Relaxed point defects in PbCa3S4 (Pm-3m)

Each is one defect in a periodic cell, named by the atoms that it adds and removes. Nearby atoms may have rearranged, and its site needn't be the most stable one. Unless it was free, the lattice is the bulk crystal's, which may come from another functional.

One S vacancy (Ca18Pb6S23, charge +2), loosely relaxed in r2SCAN+rVV10:
47
Lattice="-5.7558 -5.7558 5.7558 -5.7558 5.7558 5.7558 -5.7558 0 -11.5116" pbc="T T T"
Ca -8.618 -0.002 -8.636
S -5.741 0 -8.631
S -11.491 -2.904 -5.756
Ca -8.629 -2.734 -5.76
S -8.633 0 -5.759
Ca -8.632 2.734 -5.759
S -11.494 2.882 -5.757
Pb -5.739 0.004 -5.718
S -2.878 0 -5.698
Ca -11.512 -2.878 -2.879
S -8.639 -2.923 -2.921
S -11.524 -0.001 -2.884
Ca -8.645 -0.001 -2.882
S -5.769 0 -2.858
Ca -2.864 -0.001 -2.868
Ca -11.511 2.877 -2.88
S -8.64 2.921 -2.92
S -14.382 -2.836 -2.843
S -14.381 2.833 -2.842
S -11.528 -2.866 -0.005
Ca -8.638 -2.886 0.018
S -5.756 -2.863 -0.003
Pb -17.221 0.011 0.015
Pb -11.564 0.006 -0.016
S -8.793 -0.001 -0.023
Pb -5.756 0.001 -0.001
S -2.724 0 0.018
S -11.524 2.86 -0.004
Ca -8.637 2.885 0.018
S -5.754 2.863 -0.004
Ca -11.511 -2.877 2.879
S -8.632 -2.879 2.875
Ca -5.754 -2.88 2.871
S -11.556 -0.001 2.86
Ca -8.652 -0.001 2.864
S -5.741 -0.001 2.854
Ca -11.51 2.875 2.879
S -8.632 2.877 2.875
Ca -5.755 2.879 2.871
Ca -14.397 -0.001 3.084
Ca -8.629 -2.872 5.732
S -8.635 -0.001 5.696
Pb -5.771 0.012 5.717
Ca -8.629 2.871 5.732
Pb -11.513 0.001 5.755
Ca -8.625 -0.002 8.428
S -11.467 0 8.647

One S vacancy (Ca18Pb6S23, charge -2, atomic moments summing to 1 μB), loosely relaxed in r2SCAN+rVV10:
47
Lattice="-5.7558 -5.7558 5.7558 -5.7558 5.7558 5.7558 -5.7558 0 -11.5116" pbc="T T T"
S -5.684 -0.002 -8.649
Ca -8.61 -2.752 -5.79
S -8.548 -0.003 -5.76
Pb -11.456 0.007 -5.721
Pb -5.651 -0.005 -5.744
Ca -8.6 2.745 -5.707
S -11.503 2.886 -5.749
S -8.635 -2.88 -2.872
S -11.499 -0.009 -2.912
S -5.727 0.002 -2.882
Ca -11.507 -2.843 -2.824
Ca -8.639 -0.016 -2.791
Ca -2.817 0.001 -2.834
Ca -11.519 2.827 -2.813
S -8.645 2.822 -2.818
S -11.472 -2.894 -0.009
S -5.751 -2.879 -0.014
Ca -8.66 -2.823 0.005
Pb -16.622 0.025 0.002
Pb -13.574 -0.012 0.007
S -8.567 -0.01 0.009
Pb -5.709 0 -0.016
S -2.728 0.012 -0.016
Ca -8.664 2.804 0.021
S -11.492 2.868 0.006
S -5.747 2.88 -0.013
Ca -11.521 -2.834 2.807
S -2.885 -2.818 2.81
Ca -8.639 0.001 2.806
S -5.708 0.004 2.838
Ca -2.804 0.012 2.801
Ca -11.514 2.841 2.819
S -8.617 -2.878 2.882
Ca -5.741 -2.876 2.872
S -11.481 0.008 2.916
S -8.613 2.88 2.881
Ca -5.738 2.88 2.878
Ca -14.338 -0.043 3.028
Ca -8.596 -2.916 5.746
Pb -11.431 0.003 5.705
S -8.56 0.005 5.68
Ca -8.592 2.935 5.731
S -5.758 -2.882 5.756
S -14.288 -0.006 5.819
Ca -8.58 0.042 8.475
S -8.633 -2.881 8.623
S -11.448 -0.004 8.681

One S vacancy (Ca18Pb6S23, charge +1, atomic moments summing to 0.4 μB), loosely relaxed in r2SCAN+rVV10:
47
Lattice="-5.7558 -5.7558 5.7558 -5.7558 5.7558 5.7558 -5.7558 0 -11.5116" pbc="T T T"
S -5.736 0 -8.636
Ca -8.633 -2.783 -5.758
S -8.632 0.001 -5.76
Ca -8.635 2.784 -5.758
Pb -5.748 0.001 -5.732
S -2.88 0 -5.72
S -14.387 -2.856 -2.853
Ca -11.511 -2.877 -2.879
S -8.634 -2.902 -2.908
S -11.53 -0.001 -2.878
Ca -8.649 -0.001 -2.85
S -5.766 -0.001 -2.867
Ca -2.859 -0.001 -2.856
S -14.387 2.854 -2.852
Ca -11.512 2.877 -2.88
S -8.635 2.901 -2.909
S -11.512 -2.862 -0.003
Ca -8.641 -2.86 0.01
S -5.756 -2.871 -0.003
Pb -17.009 0.007 0.003
Pb -11.774 0.002 -0.007
S -8.777 -0.001 -0.012
Pb -5.755 0 -0.002
S -2.733 -0.001 0.007
S -11.508 2.857 -0.003
Ca -8.641 2.859 0.01
S -5.754 2.869 -0.004
Ca -2.857 -0.001 2.844
Ca -11.507 -2.879 2.877
S -8.632 -2.879 2.875
Ca -5.757 -2.878 2.873
S -11.546 -0.001 2.862
Ca -8.655 -0.001 2.852
S -5.743 0 2.863
Ca -11.507 2.877 2.878
S -8.632 2.877 2.875
Ca -5.757 2.878 2.872
Ca -14.397 -0.001 3.018
Ca -8.625 -2.893 5.74
S -8.631 -0.001 5.718
Pb -5.762 0.007 5.729
Ca -8.626 2.892 5.74
S -5.754 -2.902 5.754
Pb -11.512 0 5.753
S -5.759 2.889 5.754
Ca -8.626 -0.001 8.495
S -11.477 0 8.643

One S vacancy (Ca18Pb6S23, charge -1, atomic moments summing to 0.4 μB), relaxed in r2SCAN+rVV10:
47
Lattice="-5.7558 -5.7558 5.7558 -5.7558 5.7558 5.7558 -5.7558 0 -11.5116" pbc="T T T"
S -5.695 -0.001 -8.693
Ca -8.62 -2.74 -5.766
S -8.624 -0.001 -5.756
Pb -5.723 -0.004 -5.765
Ca -8.625 2.74 -5.751
S -11.515 -2.878 -5.75
Pb -11.516 0.002 -5.743
S -2.863 0 -5.697
S -11.512 2.882 -5.747
S -14.388 -2.874 -2.874
Ca -11.512 -2.878 -2.874
S -8.636 -2.884 -2.89
S -5.766 -0.002 -2.887
Ca -11.512 2.877 -2.873
S -8.636 2.87 -2.88
S -11.578 0 -2.808
Ca -8.672 -0.004 -2.794
Ca -2.843 0 -2.812
S -11.492 -2.889 -0.014
S -5.753 -2.882 -0.009
Ca -8.658 -2.822 0.002
Pb -16.439 0.014 -0.023
Pb -12.453 -0.018 0.022
S -8.664 -0.002 -0.001
Pb -5.755 -0.001 -0.001
S -2.84 0.002 -0.002
Ca -8.66 2.818 0.005
S -11.495 2.884 -0.015
S -5.754 2.881 -0.007
Ca -11.513 -2.874 2.849
S -11.577 0 2.83
Ca -8.674 0 2.807
Ca -2.838 0.002 2.795
Ca -11.512 2.871 2.848
S -8.631 -2.878 2.874
Ca -5.752 -2.88 2.891
S -2.877 -2.872 2.872
S -5.743 0.002 2.893
S -8.63 2.877 2.875
Ca -5.752 2.882 2.892
Ca -14.404 -0.009 3.031
Ca -8.605 -2.935 5.744
Pb -11.505 -0.001 5.749
S -8.627 0 5.693
Ca -8.603 2.938 5.742
Ca -8.621 0.007 8.479
S -11.45 0.001 8.675

One S vacancy (Ca18Pb6S23, charge -3, atomic moments summing to 0.5 μB), loosely relaxed in r2SCAN+rVV10:
47
Lattice="-5.7558 -5.7558 5.7558 -5.7558 5.7558 5.7558 -5.7558 0 -11.5116" pbc="T T T"
S -5.701 -0.001 -8.618
S -8.545 0.004 -5.768
Pb -5.655 -0.006 -5.767
Ca -8.608 -2.777 -5.749
Pb -11.451 -0.001 -5.725
Ca -8.61 2.784 -5.748
S -11.471 0.002 -2.954
S -5.726 0.002 -2.878
Ca -11.509 -2.835 -2.82
S -8.635 -2.829 -2.821
Ca -8.642 -0.002 -2.796
Ca -2.825 -0.001 -2.832
Ca -11.51 2.835 -2.817
S -8.634 2.825 -2.822
S -11.478 -2.884 0
S -5.747 -2.878 -0.014
Ca -8.664 -2.817 0.007
Pb -16.516 -0.001 -0.021
Pb -13.675 -0.004 0.014
S -8.587 0.002 0.019
Pb -5.712 -0.001 -0.017
S -2.769 0 -0.027
Ca -8.665 2.819 0.007
S -11.48 2.878 -0.001
S -5.748 2.876 -0.012
Ca -11.524 -2.819 2.808
S -2.881 -2.828 2.812
Ca -8.631 -0.002 2.822
S -5.709 0 2.832
Ca -2.797 -0.003 2.791
Ca -11.525 2.821 2.807
S -2.88 2.823 2.813
S -8.613 -2.881 2.875
Ca -5.733 -2.885 2.883
S -11.424 0.001 2.945
S -8.613 2.879 2.875
Ca -5.733 2.885 2.883
Ca -14.335 -0.003 3.012
Ca -8.589 -2.929 5.735
Pb -11.431 0 5.712
S -8.564 -0.001 5.703
Ca -8.59 2.928 5.735
S -5.762 -2.86 5.757
S -14.291 0.002 5.831
S -5.762 2.861 5.761
Ca -8.566 -0.002 8.533
S -11.488 -0.001 8.659

One Ca vacancy (Ca17Pb6S24, charge -2), relaxed in r2SCAN+rVV10:
47
Lattice="-5.7558 -5.7558 5.7558 -5.7558 5.7558 5.7558 -5.7558 0 -11.5116" pbc="T T T"
S -5.754 -0.091 -8.635
Ca -8.599 0.054 -8.63
S -8.632 0.004 -5.759
Pb -5.76 0.088 -5.843
Ca -8.605 2.883 -5.784
Pb -11.504 -5.665 -5.67
Ca -8.662 -2.875 -5.736
Pb -11.505 -0.072 -5.67
S -8.541 -2.873 -2.888
Ca -14.354 -0.042 -2.873
Ca -8.669 -0.045 -2.887
S -5.742 0.003 -2.883
Ca -2.877 0.023 -2.88
S -11.512 0.098 -2.882
Ca -11.513 2.881 -2.881
S -8.631 2.882 -2.86
Ca -5.765 2.88 -2.812
Ca -8.705 -2.876 -0.054
Pb -11.518 -0.072 -0.09
S -8.631 -5.748 -0.003
S -5.743 -2.872 -0.047
S -14.389 0.004 -0.001
S -8.631 -0.002 -0.004
Pb -5.753 0.005 -0.002
S -2.877 0.008 -0.001
S -11.509 2.879 -0.002
Ca -8.665 2.882 -0.012
S -5.768 2.883 0.038
S -11.528 -2.876 0.225
Ca -5.748 -2.875 2.805
Ca -11.516 2.88 2.842
S -8.634 -2.873 2.874
S -2.882 -2.871 2.851
S -11.497 0 2.872
Ca -8.634 -0.014 2.875
S -5.769 0.002 2.877
Ca -14.423 0.052 2.871
S -8.631 2.882 2.873
Ca -5.745 2.882 2.905
S -2.966 2.884 2.879
S -5.74 -2.874 5.522
S -5.757 2.882 5.749
Ca -8.564 -2.875 5.802
Pb -11.511 0.005 5.753
S -8.635 -0.002 5.755
Ca -8.602 2.881 5.759
S -11.524 0.005 8.632

One interstitial S atom (Ca18Pb6S25, charge -2), loosely relaxed in r2SCAN+rVV10:
49
Lattice="-5.7558 -5.7558 5.7558 -5.7558 5.7558 5.7558 -5.7558 0 -11.5116" pbc="T T T"
S -6.023 -0.297 -8.487
Ca -8.446 -2.839 -5.857
Pb -5.767 -0.029 -5.762
S -11.502 2.833 -5.761
Ca -8.672 2.791 -5.784
S -8.655 -0.038 -5.745
S -2.897 0.007 -5.744
Pb -11.363 -5.57 -5.597
S -9.912 -3.979 -4.124
S -11.506 -0.034 -2.905
Ca -2.841 0.031 -2.853
S -5.657 0.089 -2.884
Ca -11.52 2.785 -2.904
S -8.635 2.878 -2.886
Ca -11.745 -2.825 -2.812
Ca -8.586 0.041 -2.835
S -8.133 -2.517 -2.474
S -14.244 -0.272 -0.253
Pb -5.764 -0.047 -0.063
S -11.525 -2.932 -0.008
Pb -11.504 -0.042 -0.01
S -2.909 -0.01 0
S -11.424 2.825 0.016
Ca -8.635 2.886 0.008
S -5.851 2.878 -0.022
S -5.6 -2.895 0.064
Ca -8.597 -2.837 0.063
S -8.64 0.076 0.078
Ca -11.532 -2.864 2.846
S -8.715 -2.863 2.83
Ca -5.791 -2.892 2.817
S -11.497 0.002 2.849
S -5.795 0.002 2.835
S -2.991 2.801 2.815
Ca -2.965 -0.069 2.852
Ca -14.353 -0.024 2.911
Ca -8.634 -0.002 2.885
Ca -11.353 2.911 2.926
S -8.569 2.895 2.895
Ca -5.774 2.879 2.896
S -6.2 -2.774 5.427
Ca -8.808 -2.896 5.699
Pb -5.778 -0.065 5.727
S -8.675 0.014 5.728
Pb -11.535 0.018 5.76
Ca -8.566 2.891 5.775
S -11.524 -0.015 8.589
Ca -8.674 -0.049 8.561
S -8.666 2.794 8.618

One interstitial Ca atom (Ca19Pb6S24, charge +2), loosely relaxed in r2SCAN+rVV10:
49
Lattice="-5.7558 -5.7558 5.7558 -5.7558 5.7558 5.7558 -5.7558 0 -11.5116" pbc="T T T"
S -5.815 -0.014 -8.513
Ca -8.362 -2.614 -5.98
S -8.618 0.082 -5.761
Pb -5.709 0.069 -5.677
Ca -8.65 2.901 -5.716
Ca -10.194 -4.4 -4.429
S -8.643 -2.904 -2.891
Ca -8.631 0.003 -2.871
Ca -2.929 -0.016 -2.894
S -11.515 0.082 -2.855
S -8.612 2.845 -2.859
Ca -11.471 2.906 -2.892
S -5.781 -0.031 -2.839
Ca -5.709 2.831 -2.838
Ca -11.73 -2.613 -2.598
S -14.277 -0.02 -0.053
Ca -8.632 -2.89 0.039
S -5.789 -2.905 -0.021
S -8.604 -0.027 0.003
Pb -5.799 -0.03 0.001
S -2.923 -0.04 -0.036
Pb -11.441 0.074 0.048
Ca -8.59 2.839 0.038
S -11.416 2.929 -0.029
S -5.74 2.856 -0.006
S -11.537 -2.823 0.096
S -8.6 5.743 0.055
Ca -5.762 -2.866 2.839
S -2.863 -2.838 2.818
Ca -5.778 2.824 2.818
S -8.616 -2.9 2.89
S -11.425 -0.015 2.917
Ca -8.59 -0.024 2.894
S -5.743 -0.018 2.885
Ca -2.906 0.054 2.851
Ca -11.476 2.874 2.883
S -8.628 2.858 2.882
S -2.931 2.919 2.893
Ca -14.127 -0.2 3.121
Pb -6.058 5.425 5.455
Ca -8.651 -2.868 5.749
S -5.781 -2.737 5.704
Pb -5.761 -0.004 5.741
Ca -8.705 2.826 5.727
S -5.795 2.881 5.718
Pb -11.462 -0.023 5.756
S -8.619 -0.016 5.768
S -11.55 -0.037 8.611
Ca -8.653 0.055 8.613

One interstitial Ca atom (Ca19Pb6S24, charge +1, atomic moments summing to 0.5 μB), loosely relaxed in r2SCAN+rVV10:
49
Lattice="-5.7558 -5.7558 5.7558 -5.7558 5.7558 5.7558 -5.7558 0 -11.5116" pbc="T T T"
S -5.823 -0.031 -8.432
Ca -8.397 -2.663 -5.934
Pb -11.482 -0.017 -5.753
S -8.585 0.055 -5.738
Pb -5.701 0.069 -5.65
Ca -8.629 2.891 -5.696
S -11.437 2.747 -5.638
Ca -10.345 -4.588 -4.559
S -8.722 -2.972 -2.958
Ca -8.629 -0.001 -2.867
Ca -2.882 -0.016 -2.854
S -11.499 0.064 -2.856
Ca -11.458 2.903 -2.857
S -5.772 -0.024 -2.809
Ca -5.7 2.845 -2.817
S -8.582 2.857 -2.833
Ca -11.688 -2.651 -2.615
S -14.252 -0.041 -0.093
Ca -8.621 -2.888 0.039
S -5.771 -2.865 -0.045
S -8.636 -0.027 -0.01
Pb -5.824 0.013 0.023
Pb -11.449 0.07 0.04
S -3.055 0.058 0.049
S -11.426 2.931 0.005
Ca -8.589 2.855 0.044
S -5.746 2.895 0.04
S -11.508 -2.829 0.102
Ca -5.75 -2.842 2.83
S -2.85 -2.819 2.831
S -8.618 -2.893 2.892
S -11.431 -0.002 2.853
Ca -8.585 -0.018 2.888
S -5.747 0.02 2.898
Ca -2.898 0.066 2.876
Ca -11.488 2.882 2.879
S -8.641 2.856 2.876
Ca -5.774 2.883 2.882
Ca -14.146 -0.159 3.12
Pb -6.244 5.257 5.239
S -5.809 -2.775 5.676
Pb -11.435 0.023 5.707
S -8.595 0.014 5.744
Ca -8.648 2.876 5.728
Ca -8.649 -2.85 5.774
S -14.341 -0.001 5.827
S -11.458 0.091 8.432
Ca -8.633 0.067 8.592
S -8.672 -2.823 8.672

One interstitial Pb atom (Ca18Pb7S24, charge +2), loosely relaxed in r2SCAN+rVV10:
49
Lattice="-5.7558 -5.7558 5.7558 -5.7558 5.7558 5.7558 -5.7558 0 -11.5116" pbc="T T T"
S -5.884 -0.091 -8.45
Ca -8.353 -2.621 -5.96
S -8.634 0.069 -5.743
Pb -5.72 0.056 -5.653
Ca -8.64 2.876 -5.724
Pb -10.225 -4.444 -4.466
Ca -8.621 0.015 -2.862
Ca -2.931 -0.002 -2.901
S -11.505 0.063 -2.859
Ca -11.473 2.875 -2.881
S -8.613 2.861 -2.862
S -8.561 -2.823 -2.813
S -5.768 -0.014 -2.822
Ca -5.715 2.839 -2.848
Ca -11.715 -2.632 -2.604
S -14.195 -0.081 -0.112
Ca -8.623 -2.884 0.044
S -5.775 -2.899 -0.016
S -8.58 -0.013 0.014
Pb -5.802 -0.025 0.003
S -2.936 -0.039 -0.034
Pb -11.401 0.059 0.046
Ca -8.595 2.849 0.035
S -11.415 2.897 -0.014
S -5.757 2.867 -0.013
S -11.532 -2.858 0.084
S -8.614 5.746 0.054
Ca -5.768 -2.856 2.819
S -2.875 -2.859 2.828
Ca -5.769 2.828 2.811
S -8.629 -2.894 2.884
S -11.425 -0.01 2.915
Ca -8.591 -0.016 2.895
S -5.751 -0.006 2.888
Ca -2.928 0.041 2.871
Ca -11.464 2.881 2.891
S -8.615 2.876 2.888
S -2.923 2.903 2.876
Ca -14.124 -0.178 3.117
Pb -6.113 5.408 5.409
S -5.865 -2.701 5.627
Ca -8.681 -2.854 5.741
Pb -11.471 -0.011 5.739
Pb -5.765 0.013 5.745
Ca -8.705 2.825 5.736
S -5.787 2.899 5.717
S -8.63 -0.002 5.763
S -11.546 -0.029 8.599
Ca -8.643 0.043 8.594

One interstitial Pb atom (Ca18Pb7S24, charge +1, atomic moments summing to 0.6 μB), loosely relaxed in r2SCAN+rVV10:
49
Lattice="-5.7558 -5.7558 5.7558 -5.7558 5.7558 5.7558 -5.7558 0 -11.5116" pbc="T T T"
S -8.621 -2.865 -8.619
Ca -8.661 0.018 -8.586
S -5.873 -0.116 -8.346
Ca -8.445 -2.723 -5.799
Pb -11.498 0.002 -5.749
S -8.613 0.035 -5.706
Ca -8.594 2.868 -5.715
Pb -5.725 0.045 -5.611
S -11.434 2.772 -5.628
Pb -10.517 -4.759 -4.724
S -14.378 -2.868 -2.867
S -11.477 0.034 -2.866
Ca -2.927 0.03 -2.906
S -8.577 -2.824 -2.822
Ca -5.716 -2.841 -2.845
Ca -8.617 0.031 -2.842
S -5.757 0.025 -2.776
Ca -11.476 2.865 -2.806
S -8.592 2.914 -2.834
Ca -11.555 -2.717 -2.675
S -14.16 -0.104 -0.141
S -8.606 -5.733 0.042
Ca -8.605 -2.853 0.032
S -5.743 -2.855 -0.006
Pb -11.404 0.047 0.025
S -8.599 0.025 0.027
Pb -5.821 0.02 0.023
Ca -8.597 2.899 0.043
S -5.752 2.909 0.018
S -11.486 -2.863 0.067
S -3.042 0.042 0.052
S -11.441 2.894 0.053
Ca -5.746 -2.829 2.822
S -11.447 0.028 2.837
Ca -5.725 2.842 2.821
Ca -11.477 -2.866 2.912
S -8.63 -2.869 2.88
Ca -8.59 0.016 2.895
S -5.75 0.026 2.897
S -8.594 2.907 2.916
Ca -14.211 -0.035 3.049
Pb -6.327 5.166 5.122
S -5.882 -2.716 5.599
Pb -11.471 0.024 5.661
S -8.624 0.022 5.741
Ca -8.67 -2.836 5.757
Ca -8.68 2.838 5.79
S -11.46 0.073 8.399
Ca -8.596 0.023 8.583

S in place of one Ca atom (Ca17Pb6S25, charge -2), loosely relaxed in r2SCAN+rVV10:
48
Lattice="-5.7558 -5.7558 5.7558 -5.7558 5.7558 5.7558 -5.7558 0 -11.5116" pbc="T T T"
S -5.609 -0.212 -8.651
Ca -8.614 -0.1 -8.638
Pb -5.742 0.12 -5.883
S -8.627 -0.002 -5.76
Ca -8.516 2.876 -5.832
Pb -11.478 -5.676 -5.666
Ca -8.623 -2.87 -5.705
Pb -11.48 -0.084 -5.671
S -13.023 -3.551 -2.906
S -8.535 -2.877 -2.875
Ca -8.647 -0.046 -2.892
S -5.729 -0.001 -2.902
Ca -2.881 0.036 -2.886
S -11.494 0.07 -2.882
Ca -14.327 0.207 -2.87
Ca -11.444 2.833 -2.905
S -8.582 2.857 -2.87
Ca -5.727 2.874 -2.76
S -5.73 -2.883 -0.056
Pb -11.493 -0.078 -0.083
Ca -8.673 -2.88 -0.044
S -14.364 0.025 0.007
S -8.616 -0.003 -0.004
Pb -5.742 0.004 -0.029
S -2.882 -0.016 -0.025
S -11.497 2.894 -0.015
Ca -8.665 2.882 -0.025
S -5.77 2.867 0.073
S -11.45 -2.853 0.309
Ca -5.76 -2.874 2.766
S -2.85 -2.838 2.828
Ca -11.527 2.88 2.836
S -8.603 -2.873 2.919
Ca -14.35 0.031 2.87
S -11.466 -0.002 2.883
Ca -8.629 -0.03 2.88
S -5.748 0.018 2.862
S -8.697 2.88 2.863
Ca -5.948 2.856 2.901
S -5.642 -2.859 5.439
S -8.611 0.008 5.746
Ca -8.599 2.882 5.734
S -5.752 2.882 5.733
S -14.367 0.004 5.757
Pb -11.483 -0.018 5.766
Ca -8.436 -2.906 5.916
S -11.523 0.007 8.636
S -9.047 -2.423 8.669

S in place of one Ca atom (Ca17Pb6S25, charge -4), relaxed in r2SCAN+rVV10:
48
Lattice="-5.7558 -5.7558 5.7558 -5.7558 5.7558 5.7558 -5.7558 0 -11.5116" pbc="T T T"
S -5.5 -0.533 -8.836
Ca -8.362 0.29 -8.641
Pb -5.749 0.446 -6.201
Ca -8.375 2.878 -6.009
Ca -8.618 -2.869 -5.756
S -8.618 -0.026 -5.756
Pb -11.432 -0.067 -5.736
S -8.521 -2.898 -2.891
Ca -5.789 -2.841 -2.94
S -11.47 -0.051 -2.921
Ca -8.608 -0.06 -2.92
Ca -2.913 0.076 -2.916
Ca -11.5 2.658 -2.923
S -8.581 2.795 -2.885
S -5.724 0.01 -2.838
Ca -5.774 2.868 -2.582
S -12.332 -3.55 -2.163
Pb -11.461 -0.081 -0.11
S -14.325 -0.013 -0.062
Ca -8.761 2.915 -0.053
Ca -8.632 -2.849 -0.042
S -5.738 -2.847 -0.033
Pb -17.18 0.029 0.04
S -8.57 0.017 -0.011
Pb -5.692 0.039 0.003
S -2.812 0.048 -0.006
S -11.542 2.832 -0.027
S -5.979 2.9 0.112
S -11.259 -2.744 0.642
S -3.463 3.101 2.652
Ca -5.719 -2.834 2.823
Ca -14.341 -0.017 2.816
S -11.472 0.034 2.903
Ca -8.637 -0.012 2.861
S -5.783 0.019 2.884
S -8.761 2.916 2.87
Ca -6.008 2.89 2.913
S -8.58 -2.847 2.973
S -5.673 -2.886 5.533
S -8.589 0.04 5.712
S -14.324 0.053 5.71
S -5.832 2.835 5.704
Ca -8.465 -2.83 5.815
Pb -11.485 0.001 5.777
Ca -8.619 2.909 5.772
Ca -8.62 -0.017 8.583
S -11.604 0.079 8.6
S -8.622 2.879 8.593

S in place of one Ca atom (Ca17Pb6S25, charge -3, atomic moments summing to 0.6 μB), loosely relaxed in r2SCAN+rVV10:
48
Lattice="-5.7558 -5.7558 5.7558 -5.7558 5.7558 5.7558 -5.7558 0 -11.5116" pbc="T T T"
S -5.511 -0.406 -8.772
Ca -8.474 0.141 -8.629
Pb -5.806 0.357 -6.101
Ca -8.479 2.871 -5.873
Pb -11.441 -5.702 -5.701
Ca -8.621 -2.877 -5.73
Pb -11.466 -0.085 -5.701
S -8.656 -0.048 -5.723
S -8.522 -2.906 -2.877
Ca -5.768 -2.849 -2.934
Ca -8.623 -0.071 -2.896
S -11.482 0.003 -2.906
S -5.719 0.011 -2.899
Ca -2.892 0.052 -2.918
Ca -11.464 2.734 -2.906
S -8.562 2.812 -2.885
Ca -5.733 2.875 -2.667
S -12.647 -3.476 -2.264
Pb -11.469 -0.068 -0.105
S -8.62 -5.721 -0.036
Ca -8.608 -2.857 -0.036
S -5.703 -2.854 -0.04
S -14.334 -0.006 -0.049
S -8.578 0.019 -0.009
Pb -5.706 0.027 -0.024
S -2.825 0.037 -0.009
S -11.516 2.888 -0.019
Ca -8.705 2.908 -0.043
S -5.876 2.896 0.081
S -11.274 -2.777 0.511
S -3.355 3.104 2.664
Ca -5.708 -2.843 2.809
Ca -14.328 -0.003 2.837
S -8.567 -2.859 2.934
S -11.46 0.021 2.884
Ca -8.626 -0.013 2.858
S -5.751 0.02 2.869
S -8.704 2.902 2.87
Ca -5.94 2.885 2.904
S -5.683 -2.89 5.519
S -8.614 0.038 5.714
S -5.755 2.844 5.717
Ca -8.484 -2.846 5.772
Pb -11.495 0.004 5.762
Ca -8.587 2.903 5.761
Ca -8.6 0.022 8.601
S -11.562 0.056 8.606
S -8.601 2.9 8.597

Ca in place of one S atom (Ca19Pb6S23, charge +2), loosely relaxed in r2SCAN+rVV10:
48
Lattice="-5.7558 -5.7558 5.7558 -5.7558 5.7558 5.7558 -5.7558 0 -11.5116" pbc="T T T"
Ca -8.684 0.013 -8.571
S -5.805 0.069 -8.562
S -11.227 2.884 -5.757
Ca -8.588 -2.954 -5.744
S -11.532 -2.843 -5.706
S -8.675 -0.215 -5.721
Pb -5.728 -0.105 -5.664
S -2.897 -0.017 -5.726
Ca -8.34 2.398 -5.537
S -8.61 -2.922 -2.883
S -5.747 -0.006 -2.858
Ca -2.871 0.025 -2.885
S -11.486 0.054 -2.87
S -14.324 2.929 -2.925
Ca -11.451 -2.794 -2.772
S -14.344 -2.73 -2.765
Ca -8.641 -0.067 -2.786
Ca -11.421 2.904 -2.841
S -8.573 2.86 -2.839
Ca -15.423 -0.944 -0.939
Ca -8.591 -2.868 0.017
S -5.69 -2.86 0.004
Pb -12.026 -0.04 0.02
S -8.647 -0.016 -0.018
Pb -5.918 -0.015 -0.014
S -11.48 2.843 0
Ca -8.631 2.836 0.014
S -5.721 2.906 0.006
S -11.404 -2.88 0.063
S -2.932 0.127 0.079
Pb -0.403 0.328 0.292
Ca -8.682 0.007 2.758
Ca -5.782 2.827 2.791
Ca -11.44 -2.866 2.911
S -8.566 -2.885 2.894
Ca -5.715 -2.858 2.863
S -11.558 -0.001 2.878
S -5.749 0.008 2.874
Ca -11.488 2.861 2.876
S -8.59 2.924 2.88
Ca -14.387 -0.007 2.975
S -8.667 0.093 5.534
Ca -8.672 -2.766 5.719
Pb -11.556 0.005 5.703
Pb -5.754 0.063 5.711
Ca -8.64 2.975 5.681
Ca -8.404 0.22 8.138
S -11.358 0.022 8.698

Ca in place of one S atom (Ca19Pb6S23, charge +4), loosely relaxed in r2SCAN+rVV10:
48
Lattice="-5.7558 -5.7558 5.7558 -5.7558 5.7558 5.7558 -5.7558 0 -11.5116" pbc="T T T"
Ca -8.708 -0.019 -8.555
S -5.797 0.065 -8.573
S -11.183 2.89 -5.769
S -11.43 -2.92 -5.717
Ca -8.517 -2.857 -5.739
S -8.707 -0.196 -5.732
S -2.934 0 -5.666
Pb -5.74 -0.132 -5.637
Ca -8.304 2.379 -5.593
S -8.571 -2.946 -2.909
S -14.296 2.869 -2.876
Ca -11.396 2.904 -2.869
S -8.548 2.929 -2.904
Ca -11.41 -2.813 -2.817
Ca -8.648 -0.056 -2.832
S -11.464 0.044 -2.841
S -5.769 0.005 -2.818
Ca -2.89 0.023 -2.849
S -14.307 -2.662 -2.705
Ca -15.465 -0.892 -0.925
Ca -8.563 -2.882 0.027
S -11.358 -2.797 0.036
S -5.654 -2.813 0.01
Pb -11.852 -0.092 0.002
S -9.009 0.009 -0.041
Pb -6.057 -0.02 0.014
S -11.429 2.852 -0.006
Ca -8.599 2.885 0.007
S -5.689 2.905 0.003
S -3.104 0.118 0.092
Pb -0.563 0.255 0.31
S -11.556 0.006 2.834
Ca -8.693 0.011 2.766
Ca -5.768 2.82 2.792
Ca -11.418 -2.863 2.918
S -8.546 -2.882 2.882
Ca -5.695 -2.882 2.872
S -5.76 -0.004 2.884
Ca -11.453 2.873 2.89
S -8.572 2.921 2.867
Ca -14.367 0.008 3.118
S -8.699 0.08 5.508
Ca -8.661 -2.763 5.689
Pb -11.559 -0.001 5.722
Pb -5.772 0.022 5.693
Ca -8.622 2.958 5.675
Ca -8.385 0.179 8.084
S -11.328 0.002 8.674
